Relaxed structures: Pnma MoGe2(001) on Im-3m W(100)

4 cells of MoGe2(001) on 9 of W(100), with [010] along [02-1]; the film is strained by +4.3% and −1.6% in the plane and −0.3% along its normal. The learned potential PET-MAD placed the film on the substrate, for up to three pairs of terminations. DFT then relaxed up to 6 Å on each side of the interface, with the rest of the substrate held and the rest of the film rigid, and the same atoms of each slab alone.

The interface (48 Ge, 24 Mo and 72 W atoms), relaxed in r2SCAN+rVV10:
144
Lattice="3.1589 6.3177 0 -12.6354 3.1589 0 0 0 38.4" pbc="T T F"
W -4.732 1.579 6.985
W -1.573 1.579 6.985
W -11.05 4.738 6.985
W -7.891 4.738 6.985
W -4.732 4.738 6.985
W -1.573 4.738 6.985
W 1.586 4.738 6.985
W -7.891 7.897 6.985
W -4.732 7.897 6.985
W -12.633 3.159 8.38
W -9.474 3.159 8.38
W -6.315 3.159 8.38
W -3.156 3.159 8.38
W 0.002 3.159 8.38
W -9.474 6.318 8.38
W -6.315 6.318 8.38
W -3.156 6.318 8.38
W 0.002 6.318 8.38
W -4.738 1.579 10.03
W -1.579 1.579 10.03
W -11.056 4.738 10.03
W -7.897 4.738 10.03
W -4.738 4.738 10.03
W -1.579 4.738 10.03
W 1.58 4.738 10.03
W -7.897 7.897 10.03
W -4.738 7.897 10.03
W 0 0 11.574
W -9.476 3.159 11.574
W -6.318 3.159 11.574
W -3.159 3.159 11.574
W 0 3.159 11.574
W -9.477 6.318 11.574
W -6.318 6.318 11.574
W -3.159 6.318 11.574
W 0 6.318 11.574
W -4.735 1.579 13.172
W -1.578 1.582 13.176
W -11.063 4.736 13.174
W -7.899 4.742 13.169
W -4.739 4.74 13.171
W -1.58 4.738 13.174
W 1.58 4.74 13.173
W -7.896 7.896 13.169
W -4.734 7.901 13.168
W -9.483 3.155 14.728
W -6.313 3.161 14.727
W -3.155 3.169 14.737
W -0.012 3.164 14.729
W -9.485 6.322 14.729
W -6.319 6.318 14.732
W -3.148 6.322 14.74
W 3.154 6.316 14.719
W 0 6.314 14.751
W -4.721 1.565 16.316
W -1.576 1.582 16.339
W -11.085 4.748 16.325
W -7.901 4.748 16.294
W -4.745 4.753 16.334
W -1.575 4.762 16.339
W -7.902 7.887 16.317
W -4.731 7.893 16.319
W 1.556 4.746 16.351
W -9.538 3.168 17.842
W -6.319 3.201 17.814
W -9.428 6.28 17.822
W 3.146 6.309 17.845
W -3.148 3.133 17.86
W -0.031 3.179 17.913
W -6.323 6.318 17.928
W -3.131 6.329 17.906
W 0.015 6.341 17.951
Ge 1.729 4.642 19.202
Ge -4.68 8.068 19.166
Ge -4.7 4.538 19.349
Ge -11.14 4.581 19.388
Mo -8.13 4.703 19.438
Mo -4.671 1.662 19.457
Mo -1.69 4.793 19.474
Mo -7.867 7.904 19.51
Ge -1.759 2.099 19.817
Mo 0.526 3.239 20.947
Mo 2.335 6.349 20.899
Mo -6.419 3.262 20.999
Mo -4.906 6.44 21.003
Ge -0.264 6.021 21.274
Ge -8.946 2.702 21.455
Ge -7.37 5.997 21.487
Ge -9.84 5.257 21.932
Ge -4.165 2.126 22.008
Ge -2.629 5.07 21.966
Ge -8.299 8.413 22.078
Ge 0.448 1.361 22.733
Ge 2.019 4.464 22.729
Ge -3.337 7.579 22.725
Ge -4.988 4.479 22.777
Ge -1.967 0.742 23.519
Ge -0.439 3.855 23.474
Ge -7.455 3.857 23.561
Ge -5.865 7.026 23.578
Mo -9.996 3.306 23.857
Mo -2.93 3.295 23.916
Mo -8.431 6.44 23.876
Mo -1.319 6.444 23.889
Mo -0.133 1.71 25.209
Mo -5.661 4.869 25.209
Mo 1.446 4.869 25.209
Mo -4.082 8.027 25.209
Ge -4.715 2.278 25.556
Ge -10.243 5.437 25.556
Ge -3.135 5.437 25.556
Ge -8.663 8.596 25.556
Ge -9.384 2.903 26.347
Ge -2.276 2.903 26.347
Ge -7.804 6.062 26.347
Ge -0.697 6.062 26.347
Ge -1.552 0.488 26.992
Ge -7.08 3.647 26.992
Ge 0.027 3.647 26.992
Ge -5.501 6.806 26.992
Ge -11.752 4.298 27.816
Ge -4.645 4.298 27.816
Ge -10.173 7.457 27.816
Ge -3.066 7.457 27.816
Mo -3.691 1.69 28.173
Mo -9.219 4.849 28.173
Mo -2.112 4.849 28.173
Mo -7.64 8.008 28.173
Mo -6.407 3.271 29.425
Mo 0.7 3.271 29.425
Mo -4.828 6.43 29.425
Mo 2.279 6.43 29.425
Ge -8.859 2.594 29.638
Ge -1.751 2.594 29.638
Ge -7.28 5.753 29.638
Ge -0.172 5.753 29.638
Ge -4.308 2.208 30.704
Ge -9.836 5.367 30.704
Ge -2.728 5.367 30.704
Ge -8.256 8.526 30.704
Ge 0.523 1.364 31.436
Ge -5.005 4.522 31.436
Ge 2.103 4.522 31.436
Ge -3.425 7.681 31.436

The strained slab of Pnma MoGe2(001) alone (48 Ge and 24 Mo atoms), relaxed in r2SCAN+rVV10:
72
Lattice="3.1589 6.3177 0 -12.6354 3.1589 0 0 0 25.6" pbc="T T F"
Ge -11.605 4.228 6.917
Ge -4.503 4.23 6.915
Ge -10.047 7.395 6.903
Ge -2.938 7.394 6.906
Mo -3.772 1.834 7.117
Mo -9.289 5.009 7.118
Mo -2.184 5.009 7.116
Mo -7.721 8.151 7.118
Mo -6.411 3.28 8.318
Mo 0.697 3.281 8.318
Mo -4.835 6.438 8.317
Mo 2.274 6.437 8.316
Ge -8.918 2.729 8.508
Ge -1.808 2.728 8.502
Ge -7.348 5.897 8.563
Ge -0.241 5.896 8.556
Ge -4.253 2.094 9.496
Ge -9.791 5.241 9.495
Ge -2.683 5.241 9.495
Ge -8.204 8.413 9.496
Ge 0.507 1.351 10.136
Ge -5.018 4.51 10.138
Ge 2.095 4.508 10.135
Ge -3.432 7.665 10.134
Ge -1.938 0.729 10.878
Ge -7.468 3.881 10.875
Ge -0.36 3.884 10.874
Ge -5.884 7.05 10.878
Mo -9.986 3.317 11.273
Mo -2.878 3.317 11.274
Mo -8.404 6.473 11.267
Mo -1.297 6.473 11.267
Mo -0.121 1.738 12.587
Mo -5.649 4.897 12.587
Mo 1.458 4.897 12.587
Mo -4.07 8.056 12.587
Ge -4.703 2.306 12.935
Ge -10.231 5.465 12.935
Ge -3.123 5.465 12.935
Ge -8.651 8.624 12.935
Ge -9.372 2.931 13.726
Ge -2.264 2.931 13.726
Ge -7.793 6.09 13.726
Ge -0.685 6.09 13.726
Ge -1.54 0.517 14.371
Ge -7.068 3.676 14.371
Ge 0.039 3.676 14.371
Ge -5.489 6.834 14.371
Ge -11.741 4.327 15.194
Ge -4.633 4.326 15.194
Ge -10.161 7.485 15.194
Ge -3.054 7.485 15.194
Mo -3.679 1.718 15.551
Mo -9.207 4.877 15.551
Mo -2.1 4.877 15.551
Mo -7.628 8.036 15.551
Mo -6.395 3.3 16.803
Mo 0.712 3.3 16.803
Mo -4.816 6.458 16.803
Mo 2.291 6.458 16.803
Ge -8.847 2.623 17.017
Ge -1.739 2.623 17.017
Ge -7.268 5.782 17.017
Ge -0.16 5.782 17.017
Ge -4.296 2.236 18.082
Ge -9.824 5.395 18.082
Ge -2.716 5.395 18.082
Ge -8.244 8.554 18.082
Ge 0.535 1.392 18.815
Ge -4.993 4.551 18.815
Ge 2.115 4.551 18.815
Ge -3.413 7.71 18.815

The interface (48 Ge, 24 Mo and 72 W atoms), relaxed in r2SCAN+rVV10:
144
Lattice="3.1589 6.3177 0 -12.6354 3.1589 0 0 0 38.4" pbc="T T F"
W -4.732 1.579 7.165
W -1.573 1.579 7.165
W -11.05 4.738 7.165
W -7.891 4.738 7.165
W -4.732 4.738 7.165
W -1.573 4.738 7.165
W 1.586 4.738 7.165
W -7.891 7.897 7.165
W -4.732 7.897 7.165
W -12.633 3.159 8.56
W -9.474 3.159 8.56
W -6.315 3.159 8.56
W -3.156 3.159 8.56
W 0.002 3.159 8.56
W -9.474 6.318 8.56
W -6.315 6.318 8.56
W -3.156 6.318 8.56
W 0.002 6.318 8.56
W -4.738 1.579 10.211
W -1.579 1.579 10.211
W -11.056 4.738 10.211
W -7.897 4.738 10.211
W -4.738 4.738 10.211
W -1.579 4.738 10.211
W 1.58 4.738 10.211
W -7.897 7.897 10.211
W -4.738 7.897 10.211
W 0 0 11.754
W -9.476 3.159 11.754
W -6.318 3.159 11.754
W -3.159 3.159 11.754
W 0 3.159 11.754
W -9.477 6.318 11.754
W -6.318 6.318 11.754
W -3.159 6.318 11.754
W 0 6.318 11.754
W -7.9 4.737 13.346
W -4.741 4.739 13.35
W -4.737 1.575 13.358
W -1.579 1.583 13.358
W -11.057 4.743 13.351
W -1.578 4.735 13.361
W 1.577 4.751 13.354
W -7.898 7.9 13.351
W -4.737 7.895 13.35
W 0.002 0.011 14.886
W -6.321 3.146 14.906
W -9.466 3.163 14.909
W -3.164 3.155 14.914
W 0.005 3.163 14.925
W -9.478 6.329 14.9
W -6.326 6.316 14.908
W -3.164 6.309 14.891
W -0.002 6.324 14.926
W -4.751 1.59 16.528
W -1.554 1.589 16.525
W -4.789 4.717 16.497
W -1.567 4.726 16.517
W 1.556 4.746 16.509
W -11.012 4.756 16.511
W -7.868 4.755 16.49
W -7.902 7.912 16.495
W -4.749 7.865 16.497
W -12.579 3.199 17.909
W -3.208 6.241 17.918
W -9.28 3.161 18.048
W -3.102 3.156 18.017
W -9.459 6.311 18.003
W -6.406 3.124 18.091
W -6.462 6.375 18.134
W -0.045 6.361 18.116
W -0.014 3.197 18.199
Ge 1.805 4.872 19.249
Ge -4.733 4.774 19.267
Ge -11.072 4.549 19.379
Ge -2.063 7.618 19.517
Ge -1.588 4.833 19.731
Ge -8.441 5.116 19.918
Ge -7.339 8.151 19.881
Ge -2.913 1.88 20.118
Ge -7.797 2.653 20.669
Ge -0.536 2.584 20.973
Ge -6.198 5.863 20.991
Mo -3.669 6.323 21.142
Mo -10.761 6.361 21.141
Mo -12.33 3.131 21.185
Mo -5.187 3.164 21.159
Ge 0.876 5.84 21.201
Mo -8.009 4.77 22.447
Mo -2.49 1.664 22.547
Mo -0.966 4.762 22.48
Mo -6.425 7.982 22.461
Ge -10.544 4.175 22.824
Ge -3.475 4.245 22.834
Ge -8.949 7.364 22.824
Ge -1.886 7.358 22.855
Ge -0.341 0.411 23.643
Ge 1.246 3.55 23.627
Ge -5.889 3.563 23.624
Ge -4.311 6.744 23.62
Ge -8.168 2.825 24.28
Ge -1.043 2.836 24.307
Ge -6.594 5.988 24.28
Ge 0.517 5.962 24.303
Ge -3.514 2.194 25.075
Ge -9.042 5.353 25.075
Ge -1.934 5.353 25.075
Ge -7.462 8.511 25.075
Mo -6.04 1.624 25.424
Mo -11.568 4.783 25.424
Mo -4.461 4.783 25.424
Mo -9.989 7.941 25.424
Mo -8.793 3.203 26.713
Mo -1.685 3.203 26.713
Mo -7.213 6.362 26.713
Mo -0.106 6.362 26.713
Ge -0.725 0.598 27.177
Ge -6.253 3.757 27.177
Ge 0.855 3.757 27.177
Ge -4.673 6.916 27.177
Ge -10.881 4.365 27.907
Ge -3.773 4.365 27.907
Ge -9.301 7.524 27.907
Ge -2.194 7.524 27.907
Ge -2.985 1.928 28.571
Ge -8.513 5.087 28.571
Ge -1.406 5.087 28.571
Ge -6.934 8.246 28.571
Mo -12.303 3.146 29.728
Mo -5.196 3.146 29.728
Mo -10.724 6.305 29.728
Mo -3.616 6.305 29.728
Ge -7.667 2.555 29.939
Ge -0.56 2.555 29.939
Ge -6.088 5.714 29.939
Ge 1.02 5.714 29.939
Mo -2.658 1.721 30.998
Mo -8.186 4.88 30.998
Mo -1.079 4.88 30.998
Mo -6.607 8.039 30.998
Ge -10.52 4.127 31.226
Ge -3.413 4.127 31.226
Ge -8.941 7.286 31.226
Ge -1.833 7.286 31.226

The strained slab of Pnma MoGe2(001) alone (48 Ge and 24 Mo atoms), relaxed in r2SCAN+rVV10:
72
Lattice="3.1589 6.3177 0 -12.6354 3.1589 0 0 0 25.6" pbc="T T F"
Ge -11.639 4.929 6.618
Ge -5.518 1.379 6.706
Ge -4.08 4.583 6.804
Ge -9.793 7.918 6.807
Ge -8.573 5.614 7.419
Ge -3.208 2.234 7.555
Ge -1.673 5.351 7.555
Ge -9.87 3.437 7.845
Ge -0.523 2.539 8.647
Ge -6.083 5.684 8.643
Ge -7.532 2.499 8.668
Ge 1.082 5.649 8.675
Mo -12.28 3.234 8.827
Mo -5.172 3.236 8.88
Mo -10.692 6.339 8.86
Mo -3.643 6.374 8.858
Mo -2.491 1.652 10.049
Mo -0.921 4.809 10.047
Mo -6.422 8.015 10.036
Mo -8.056 4.802 10.062
Ge -3.423 4.239 10.511
Ge -8.925 7.409 10.469
Ge -1.839 7.38 10.49
Ge -10.544 4.251 10.558
Ge -0.352 0.425 11.261
Ge -5.886 3.605 11.288
Ge 1.234 3.607 11.269
Ge -4.31 6.755 11.281
Ge -8.183 2.841 11.895
Ge -1.063 2.841 11.888
Ge -6.606 6.007 11.881
Ge 0.509 6.007 11.891
Ge -3.503 2.22 12.699
Ge -9.031 5.379 12.699
Ge -1.923 5.379 12.699
Ge -7.451 8.537 12.699
Mo -6.029 1.65 13.047
Mo -11.557 4.809 13.047
Mo -4.45 4.809 13.047
Mo -9.978 7.967 13.047
Mo -8.782 3.229 14.336
Mo -1.674 3.229 14.336
Mo -7.202 6.388 14.336
Mo -0.095 6.388 14.336
Ge -0.714 0.625 14.8
Ge -6.242 3.783 14.8
Ge 0.865 3.783 14.8
Ge -4.663 6.942 14.8
Ge -10.87 4.391 15.531
Ge -3.762 4.391 15.531
Ge -9.29 7.55 15.531
Ge -2.183 7.55 15.531
Ge -2.974 1.955 16.195
Ge -8.502 5.114 16.195
Ge -1.395 5.113 16.195
Ge -6.923 8.272 16.195
Mo -12.292 3.172 17.352
Mo -5.185 3.172 17.352
Mo -10.713 6.331 17.352
Mo -3.606 6.331 17.352
Ge -7.656 2.581 17.562
Ge -0.549 2.581 17.562
Ge -6.077 5.74 17.562
Ge 1.03 5.74 17.562
Mo -2.647 1.748 18.622
Mo -8.175 4.906 18.622
Mo -1.068 4.906 18.622
Mo -6.596 8.065 18.622
Ge -10.509 4.153 18.849
Ge -3.402 4.153 18.849
Ge -8.93 7.312 18.849
Ge -1.822 7.312 18.849
